Relaxed structures from a DFT study of these cases:
- the reaction RuO4 → RuO3* + O* at a full inhibitor layer of N,N-dimethylaniline (bound by PhNMe2 → C8H10N* + ½ H2; 2.2 per nm²) on bare TiN(100)
- the reaction RuO4 → RuO3* + O* at a full inhibitor layer of N,N-dimethylaniline (bound by PhNMe2 → C8H10N* + ½ H2; 2.2 per nm²), less one molecule per cell, on bare TiN(100)

They can include metastable forms and reference structures, such as a clean host or a free molecule. Learned potentials proposed many of the starting structures, and made any amorphous part.

A slab (C24H30N83O4RuTi80), relaxed in r2SCAN+rVV10 with the first 80 atoms held:
222
Lattice="13.3585 0 0 0 13.3585 0 0 0 25" pbc="T T F"
N 0 0 6
N 6.679 0 6
Ti 4.676 0.668 6
Ti 11.355 0.668 6
N 2.672 1.336 6
N 9.351 1.336 6
Ti 0.668 2.004 6
Ti 7.347 2.004 6
N 5.343 2.672 6
N 12.023 2.672 6
Ti 3.34 3.34 6
Ti 10.019 3.34 6
N 1.336 4.008 6
N 8.015 4.008 6
Ti 6.011 4.676 6
Ti 12.691 4.676 6
N 4.008 5.343 6
N 10.687 5.343 6
Ti 2.004 6.011 6
Ti 8.683 6.011 6
N 0 6.679 6
N 6.679 6.679 6
Ti 4.676 7.347 6
Ti 11.355 7.347 6
N 2.672 8.015 6
N 9.351 8.015 6
Ti 0.668 8.683 6
Ti 7.347 8.683 6
N 5.343 9.351 6
N 12.023 9.351 6
Ti 3.34 10.019 6
Ti 10.019 10.019 6
N 1.336 10.687 6
N 8.015 10.687 6
Ti 6.011 11.355 6
Ti 12.691 11.355 6
N 4.008 12.023 6
N 10.687 12.023 6
Ti 2.004 12.691 6
Ti 8.683 12.691 6
Ti 0 0 8.112
Ti 6.679 0 8.112
N 4.676 0.668 8.112
N 11.355 0.668 8.112
Ti 2.672 1.336 8.112
Ti 9.351 1.336 8.112
N 0.668 2.004 8.112
N 7.347 2.004 8.112
Ti 5.343 2.672 8.112
Ti 12.023 2.672 8.112
N 3.34 3.34 8.112
N 10.019 3.34 8.112
Ti 1.336 4.008 8.112
Ti 8.015 4.008 8.112
N 6.011 4.676 8.112
N 12.691 4.676 8.112
Ti 4.008 5.343 8.112
Ti 10.687 5.343 8.112
N 2.004 6.011 8.112
N 8.683 6.011 8.112
Ti 0 6.679 8.112
Ti 6.679 6.679 8.112
N 4.676 7.347 8.112
N 11.355 7.347 8.112
Ti 2.672 8.015 8.112
Ti 9.351 8.015 8.112
N 0.668 8.683 8.112
N 7.347 8.683 8.112
Ti 5.343 9.351 8.112
Ti 12.023 9.351 8.112
N 3.34 10.019 8.112
N 10.019 10.019 8.112
Ti 1.336 10.687 8.112
Ti 8.015 10.687 8.112
N 6.011 11.355 8.112
N 12.691 11.355 8.112
Ti 4.008 12.023 8.112
Ti 10.687 12.023 8.112
N 2.004 12.691 8.112
N 8.683 12.691 8.112
N 6.68 0.009 10.246
Ti 4.702 0.655 10.226
Ti 11.348 0.683 10.242
N 2.676 1.339 10.241
N 9.356 1.338 10.241
Ti 0.659 1.993 10.238
Ti 7.386 1.999 10.232
N 5.346 2.666 10.248
Ti 3.326 3.379 10.225
N 8.008 4.003 10.228
Ti 6.02 4.667 10.227
Ti 12.677 4.664 10.237
N 4.015 5.338 10.238
N 10.69 5.34 10.236
Ti 2.018 5.983 10.228
Ti 8.702 5.971 10.218
N 0.004 6.678 10.239
N 6.685 6.68 10.239
Ti 4.655 7.31 10.217
Ti 11.337 7.31 10.208
N 2.67 8.012 10.235
N 9.348 8.012 10.239
Ti 0.675 8.7 10.23
Ti 7.353 8.698 10.226
N 5.341 9.349 10.237
N 12.018 9.351 10.246
Ti 3.33 10.033 10.226
Ti 10.002 10.034 10.233
N 1.339 10.685 10.244
Ti 6.046 11.371 10.223
Ti 12.724 11.383 10.224
N 4.009 12.026 10.234
N 10.688 12.03 10.244
Ti 1.968 12.683 10.223
Ti 8.658 12.717 10.232
N 13.351 0.008 10.252
N 12.01 2.676 10.283
Ti 9.995 3.355 10.28
N 1.326 4.001 10.268
N 8.021 10.698 10.257
Ti 2.656 1.337 12.22
Ti 5.326 2.662 12.233
Ti 0.005 6.684 12.223
Ti 6.666 6.687 12.221
Ti 2.675 8.013 12.228
Ti 9.343 8.035 12.222
Ti 5.344 9.344 12.214
Ti 12.029 9.354 12.223
Ti 4.021 12.026 12.226
Ti 10.696 12.009 12.234
N 4.663 0.67 12.343
N 11.376 0.652 12.319
N 7.318 1.986 12.327
Ti 12.053 2.671 12.336
N 3.342 3.317 12.343
N 9.974 3.361 12.307
N 6.016 4.674 12.326
N 12.713 4.688 12.326
N 2.002 6.028 12.34
N 8.666 6.049 12.301
N 11.359 7.37 12.342
Ti 1.351 10.687 12.345
N 5.997 11.332 12.318
N 12.685 11.327 12.314
N 2.019 12.698 12.317
N 8.695 12.694 12.331
N 0.665 1.995 12.386
Ti 1.39 4.031 12.389
Ti 3.991 5.347 12.446
N 4.678 7.355 12.364
N 0.665 8.679 12.379
N 7.338 8.677 12.366
N 3.353 10.013 12.353
N 10.027 10.015 12.379
Ti 7.997 10.694 12.365
Ti 0.026 13.314 12.509
Ti 6.683 13.343 12.458
Ti 7.991 4.015 12.647
Ti 9.355 1.282 12.683
Ti 10.722 5.399 12.672
O 8.294 3.945 14.349
O 9.5 1.439 14.403
Ru 10.271 3.344 14.423
O 10.698 5.353 14.406
C 3.952 5.157 14.59
H 3.67 11.204 14.646
C 13.289 12.775 14.628
C 6.543 13.001 14.598
H 5.984 5.889 14.724
H 2.597 9.08 14.724
N 1.564 10.899 14.693
N 7.963 10.951 14.73
H 2.67 12.703 14.714
H 5.47 1.499 14.849
H 0.258 2.607 14.838
N 1.614 4.225 14.775
H 0.908 6.21 14.81
H 8.711 8.993 14.803
H 10.088 10.978 14.769
H 11.874 1.02 14.889
H 12.973 4.958 14.855
H 9.303 12.601 14.852
H 1.964 2.164 15.085
H 0.858 8.946 15.097
H 6.967 9.115 15.11
C 2.774 11.679 15.065
C 0.609 5.232 15.205
C 1.755 9.544 15.246
C 9.253 11.561 15.169
C 12.31 0.133 15.326
C 5.748 0.552 15.312
C 1.191 2.904 15.305
C 5.127 5.506 15.28
C 7.934 9.585 15.291
C 0.416 11.624 15.281
C 6.91 11.835 15.292
C 2.923 4.615 15.369
O 11.414 3.052 15.661
H 2.891 11.697 16.153
H 0.579 5.307 16.297
H 2.015 9.568 16.309
H 9.316 11.538 16.261
H 1.013 2.924 16.382
H 8.152 9.577 16.362
C 13.267 11.206 16.508
C 5.278 0.317 16.6
C 5.295 5.34 16.646
C 6.411 11.559 16.566
C 11.815 13.113 16.573
C 3.067 4.463 16.751
H 11.057 0.365 17.049
H 0.276 10.312 16.994
H 4.673 1.062 17.105
H 6.238 5.597 17.117
H 6.668 10.647 17.088
C 12.28 11.948 17.154
C 5.584 12.471 17.214
H 2.259 4.066 17.353
C 4.247 4.816 17.389
H 11.896 11.608 18.11
H 5.211 12.244 18.206
H 4.343 4.673 18.459

A slab (C24H30N83Ti80), relaxed in r2SCAN+rVV10 with the first 80 atoms held:
217
Lattice="13.3585 0 0 0 13.3585 0 0 0 25" pbc="T T F"
N 0 0 6
N 6.679 0 6
Ti 4.676 0.668 6
Ti 11.355 0.668 6
N 2.672 1.336 6
N 9.351 1.336 6
Ti 0.668 2.004 6
Ti 7.347 2.004 6
N 5.343 2.672 6
N 12.023 2.672 6
Ti 3.34 3.34 6
Ti 10.019 3.34 6
N 1.336 4.008 6
N 8.015 4.008 6
Ti 6.011 4.676 6
Ti 12.691 4.676 6
N 4.008 5.343 6
N 10.687 5.343 6
Ti 2.004 6.011 6
Ti 8.683 6.011 6
N 0 6.679 6
N 6.679 6.679 6
Ti 4.676 7.347 6
Ti 11.355 7.347 6
N 2.672 8.015 6
N 9.351 8.015 6
Ti 0.668 8.683 6
Ti 7.347 8.683 6
N 5.343 9.351 6
N 12.023 9.351 6
Ti 3.34 10.019 6
Ti 10.019 10.019 6
N 1.336 10.687 6
N 8.015 10.687 6
Ti 6.011 11.355 6
Ti 12.691 11.355 6
N 4.008 12.023 6
N 10.687 12.023 6
Ti 2.004 12.691 6
Ti 8.683 12.691 6
Ti 0 0 8.112
Ti 6.679 0 8.112
N 4.676 0.668 8.112
N 11.355 0.668 8.112
Ti 2.672 1.336 8.112
Ti 9.351 1.336 8.112
N 0.668 2.004 8.112
N 7.347 2.004 8.112
Ti 5.343 2.672 8.112
Ti 12.023 2.672 8.112
N 3.34 3.34 8.112
N 10.019 3.34 8.112
Ti 1.336 4.008 8.112
Ti 8.015 4.008 8.112
N 6.011 4.676 8.112
N 12.691 4.676 8.112
Ti 4.008 5.343 8.112
Ti 10.687 5.343 8.112
N 2.004 6.011 8.112
N 8.683 6.011 8.112
Ti 0 6.679 8.112
Ti 6.679 6.679 8.112
N 4.676 7.347 8.112
N 11.355 7.347 8.112
Ti 2.672 8.015 8.112
Ti 9.351 8.015 8.112
N 0.668 8.683 8.112
N 7.347 8.683 8.112
Ti 5.343 9.351 8.112
Ti 12.023 9.351 8.112
N 3.34 10.019 8.112
N 10.019 10.019 8.112
Ti 1.336 10.687 8.112
Ti 8.015 10.687 8.112
N 6.011 11.355 8.112
N 12.691 11.355 8.112
Ti 4.008 12.023 8.112
Ti 10.687 12.023 8.112
N 2.004 12.691 8.112
N 8.683 12.691 8.112
N 0.001 0.002 10.247
N 6.679 0.003 10.245
Ti 4.698 0.657 10.227
Ti 11.382 0.656 10.227
N 2.677 1.337 10.241
N 9.358 1.333 10.242
Ti 0.664 1.993 10.24
Ti 7.34 1.98 10.224
N 5.339 2.671 10.243
N 12.024 2.67 10.241
Ti 10.021 3.344 10.222
Ti 3.331 3.375 10.23
N 8.008 4.003 10.242
Ti 5.988 4.679 10.226
Ti 12.709 4.668 10.23
N 4.007 5.341 10.247
N 10.69 5.341 10.239
Ti 2.023 5.992 10.229
Ti 8.68 6.013 10.22
N 0.005 6.682 10.242
N 6.678 6.682 10.24
Ti 4.663 7.314 10.218
Ti 11.345 7.342 10.217
N 2.672 8.015 10.241
N 9.348 8.019 10.238
Ti 0.675 8.699 10.229
Ti 7.352 8.701 10.23
N 5.339 9.353 10.244
N 12.02 9.355 10.243
Ti 3.327 10.031 10.234
Ti 10.003 10.028 10.234
Ti 6.041 11.379 10.228
Ti 12.72 11.369 10.23
N 4.006 12.025 10.239
N 10.686 12.024 10.241
Ti 1.968 12.685 10.231
Ti 8.65 12.689 10.23
N 1.334 4.002 10.254
N 1.339 10.686 10.251
N 8.017 10.689 10.251
Ti 2.664 1.342 12.224
Ti 9.346 1.347 12.228
Ti 5.354 2.666 12.233
Ti 12.027 2.668 12.232
Ti 8.018 4.011 12.23
Ti 10.683 5.343 12.229
Ti 6.672 6.674 12.229
Ti 13.349 6.682 12.225
Ti 2.672 8.01 12.233
Ti 9.345 8.016 12.23
Ti 5.343 9.348 12.222
Ti 12.021 9.343 12.227
Ti 4.019 12.027 12.232
Ti 10.695 12.025 12.232
N 3.351 3.328 12.334
Ti 1.353 4.026 12.347
N 1.981 6.025 12.325
N 4.679 7.355 12.338
Ti 8.007 10.706 12.348
N 6 11.335 12.332
N 12.679 11.332 12.329
N 2.018 12.701 12.329
N 8.7 12.703 12.329
N 4.668 0.673 12.352
N 11.347 0.672 12.352
N 0.668 2.003 12.383
N 7.353 2.012 12.386
N 10.021 3.341 12.393
N 6.018 4.673 12.385
N 12.685 4.682 12.376
Ti 3.999 5.32 12.45
N 8.681 6.011 12.387
N 11.351 7.346 12.392
N 0.661 8.677 12.378
N 7.338 8.677 12.379
N 3.349 10.014 12.375
N 10.023 10.015 12.38
Ti 1.335 10.702 12.35
Ti 0.017 13.338 12.453
Ti 6.704 13.35 12.451
C 3.602 5.532 14.619
C 13.214 12.932 14.629
C 6.566 12.989 14.622
H 1.792 1.901 14.747
N 1.634 4.01 14.742
N 1.424 10.99 14.732
N 8.041 10.985 14.738
H 10.16 11.106 14.736
H 3.539 11.17 14.707
H 2.636 12.724 14.741
H 3.358 2.794 14.764
H 13.131 3.08 14.811
H 2.355 9.115 14.785
H 8.904 9.086 14.802
H 9.299 12.682 14.76
H 11.865 1.232 14.866
H 5.389 1.413 14.88
H 5.312 6.816 14.855
C 2.34 2.765 15.142
H 13.079 4.831 15.111
H 0.614 9.075 15.139
H 7.159 9.102 15.133
C 2.671 11.703 15.112
C 9.304 11.661 15.134
C 12.284 0.348 15.342
C 5.707 0.477 15.339
C 0.275 3.913 15.302
C 2.42 5.139 15.282
C 4.378 6.481 15.304
C 1.537 9.63 15.294
C 8.099 9.626 15.305
C 0.315 11.783 15.308
C 6.952 11.816 15.3
H 2.365 2.684 16.236
H 2.772 11.73 16.202
H 9.391 11.688 16.225
H 0.286 3.697 16.376
H 1.79 9.641 16.36
H 8.331 9.636 16.375
C 2.011 5.737 16.474
C 4.007 7.065 16.513
C 6.42 11.477 16.545
C 11.812 0.03 16.613
C 5.2 0.183 16.601
C 13.178 11.421 16.562
H 1.086 5.454 16.958
H 4.647 7.804 16.986
H 6.693 10.556 17.043
H 11.089 0.671 17.107
H 4.537 0.879 17.104
C 2.796 6.712 17.085
H 0.159 10.523 17.06
C 12.245 12.22 17.216
C 5.534 12.333 17.192
H 2.462 7.168 18.01
H 11.874 11.925 18.191
H 5.129 12.056 18.159

A slab (C24H30N83O4RuTi80), relaxed in r2SCAN+rVV10 with the first 80 atoms held:
222
Lattice="13.3585 0 0 0 13.3585 0 0 0 25" pbc="T T F"
N 0 0 6
N 6.679 0 6
Ti 4.676 0.668 6
Ti 11.355 0.668 6
N 2.672 1.336 6
N 9.351 1.336 6
Ti 0.668 2.004 6
Ti 7.347 2.004 6
N 5.343 2.672 6
N 12.023 2.672 6
Ti 3.34 3.34 6
Ti 10.019 3.34 6
N 1.336 4.008 6
N 8.015 4.008 6
Ti 6.011 4.676 6
Ti 12.691 4.676 6
N 4.008 5.343 6
N 10.687 5.343 6
Ti 2.004 6.011 6
Ti 8.683 6.011 6
N 0 6.679 6
N 6.679 6.679 6
Ti 4.676 7.347 6
Ti 11.355 7.347 6
N 2.672 8.015 6
N 9.351 8.015 6
Ti 0.668 8.683 6
Ti 7.347 8.683 6
N 5.343 9.351 6
N 12.023 9.351 6
Ti 3.34 10.019 6
Ti 10.019 10.019 6
N 1.336 10.687 6
N 8.015 10.687 6
Ti 6.011 11.355 6
Ti 12.691 11.355 6
N 4.008 12.023 6
N 10.687 12.023 6
Ti 2.004 12.691 6
Ti 8.683 12.691 6
Ti 0 0 8.112
Ti 6.679 0 8.112
N 4.676 0.668 8.112
N 11.355 0.668 8.112
Ti 2.672 1.336 8.112
Ti 9.351 1.336 8.112
N 0.668 2.004 8.112
N 7.347 2.004 8.112
Ti 5.343 2.672 8.112
Ti 12.023 2.672 8.112
N 3.34 3.34 8.112
N 10.019 3.34 8.112
Ti 1.336 4.008 8.112
Ti 8.015 4.008 8.112
N 6.011 4.676 8.112
N 12.691 4.676 8.112
Ti 4.008 5.343 8.112
Ti 10.687 5.343 8.112
N 2.004 6.011 8.112
N 8.683 6.011 8.112
Ti 0 6.679 8.112
Ti 6.679 6.679 8.112
N 4.676 7.347 8.112
N 11.355 7.347 8.112
Ti 2.672 8.015 8.112
Ti 9.351 8.015 8.112
N 0.668 8.683 8.112
N 7.347 8.683 8.112
Ti 5.343 9.351 8.112
Ti 12.023 9.351 8.112
N 3.34 10.019 8.112
N 10.019 10.019 8.112
Ti 1.336 10.687 8.112
Ti 8.015 10.687 8.112
N 6.011 11.355 8.112
N 12.691 11.355 8.112
Ti 4.008 12.023 8.112
Ti 10.687 12.023 8.112
N 2.004 12.691 8.112
N 8.683 12.691 8.112
N 6.68 0 10.23
Ti 4.697 0.658 10.222
Ti 11.386 0.654 10.221
N 2.677 1.34 10.234
N 9.362 1.337 10.246
Ti 0.666 2.001 10.237
Ti 7.34 1.973 10.213
N 5.342 2.672 10.232
N 12.028 2.68 10.246
Ti 3.339 3.379 10.221
Ti 10.034 3.373 10.216
N 8.013 4.011 10.244
Ti 5.989 4.681 10.224
Ti 12.688 4.72 10.239
N 4 5.346 10.249
N 10.693 5.345 10.232
Ti 1.997 5.998 10.241
Ti 8.732 6.037 10.216
N 0.002 6.683 10.234
N 6.688 6.681 10.243
Ti 4.664 7.313 10.215
N 2.663 8.017 10.247
N 9.353 8.018 10.24
Ti 0.623 8.672 10.235
Ti 7.379 8.698 10.231
N 5.346 9.349 10.245
N 12.02 9.352 10.233
Ti 3.321 10.031 10.236
Ti 10.031 9.98 10.243
Ti 12.712 11.342 10.239
Ti 6.036 11.378 10.224
N 4.003 12.025 10.234
Ti 1.963 12.693 10.222
Ti 8.65 12.675 10.234
N 1.328 4.005 10.26
Ti 11.349 7.341 10.307
N 1.336 10.678 10.255
N 8.024 10.684 10.267
N 10.683 12.014 10.252
N 13.356 13.355 10.251
Ti 2.669 1.337 12.22
Ti 9.338 1.33 12.228
Ti 12.033 2.647 12.231
Ti 5.353 2.667 12.226
Ti 8.007 4.002 12.221
Ti 6.652 6.668 12.223
Ti 2.696 8.017 12.234
Ti 5.335 9.35 12.222
Ti 4.021 12.029 12.227
Ti 10.69 12.047 12.236
N 4.663 0.677 12.342
N 11.35 0.672 12.348
N 7.355 2.014 12.349
N 3.355 3.327 12.312
N 12.707 4.647 12.319
N 1.996 6.02 12.325
N 8.651 5.986 12.302
N 4.682 7.354 12.345
N 11.363 7.35 12.294
N 0.698 8.701 12.317
N 7.329 8.68 12.349
N 10.001 10.051 12.317
N 5.994 11.344 12.336
N 12.684 11.344 12.317
N 2.019 12.705 12.316
Ti 6.683 0.007 12.421
N 0.672 1.999 12.372
N 10.016 3.323 12.356
Ti 1.369 3.999 12.359
N 6.02 4.67 12.379
N 3.351 10.017 12.367
Ti 1.365 10.713 12.356
Ti 7.98 10.746 12.385
N 8.699 12.702 12.354
Ti 4.012 5.313 12.472
Ti 0.024 13.349 12.474
Ti 10.674 5.285 12.693
Ti 0.057 6.673 12.667
Ti 9.297 8.017 12.652
Ti 12.028 9.409 12.666
Ru 11.296 7.324 14.273
O 10.701 5.375 14.434
O 13.266 6.743 14.404
O 9.36 7.945 14.405
O 11.937 9.273 14.402
C 3.638 5.421 14.618
H 3.614 11.237 14.641
C 13.249 12.911 14.624
C 6.65 13.287 14.574
H 1.825 1.781 14.673
H 5.74 1.888 14.694
H 3.403 2.667 14.699
N 1.672 3.89 14.712
H 2.497 9.158 14.749
N 1.508 11.003 14.707
H 2.677 12.772 14.714
H 13.174 2.944 14.775
N 7.754 11.028 14.793
H 11.844 1.17 14.867
H 5.372 6.678 14.875
H 7.541 8.929 14.888
H 6.001 9.861 14.904
H 9.676 10.126 14.899
H 9.656 11.917 14.987
C 2.382 2.637 15.074
H 13.112 4.694 15.131
H 0.748 9.059 15.106
C 2.741 11.746 15.069
C 12.28 0.287 15.329
C 6.079 1.017 15.259
C 0.31 3.773 15.283
C 2.47 4.998 15.283
C 4.442 6.331 15.323
C 1.658 9.636 15.262
C 7.037 9.816 15.261
C 9.155 10.995 15.294
C 0.38 11.768 15.291
C 7.091 12.228 15.372
H 2.415 2.527 16.164
H 2.869 11.762 16.157
H 0.343 3.51 16.345
H 1.921 9.658 16.324
H 7.006 9.758 16.353
H 9.186 10.956 16.387
C 2.092 5.54 16.509
C 13.239 11.373 16.529
C 5.925 1.07 16.636
C 4.102 6.852 16.568
C 11.795 13.287 16.583
C 6.953 12.267 16.765
H 1.161 5.257 16.98
H 0.224 10.466 17.004
H 11.04 0.534 17.072
H 5.478 1.937 17.108
C 2.899 6.476 17.146
H 4.761 7.554 17.068
C 12.265 12.126 17.174
H 7.312 11.451 17.38
C 6.368 13.353 17.396
H 2.587 6.893 18.096
H 11.881 11.797 18.133
H 6.272 0.003 18.475
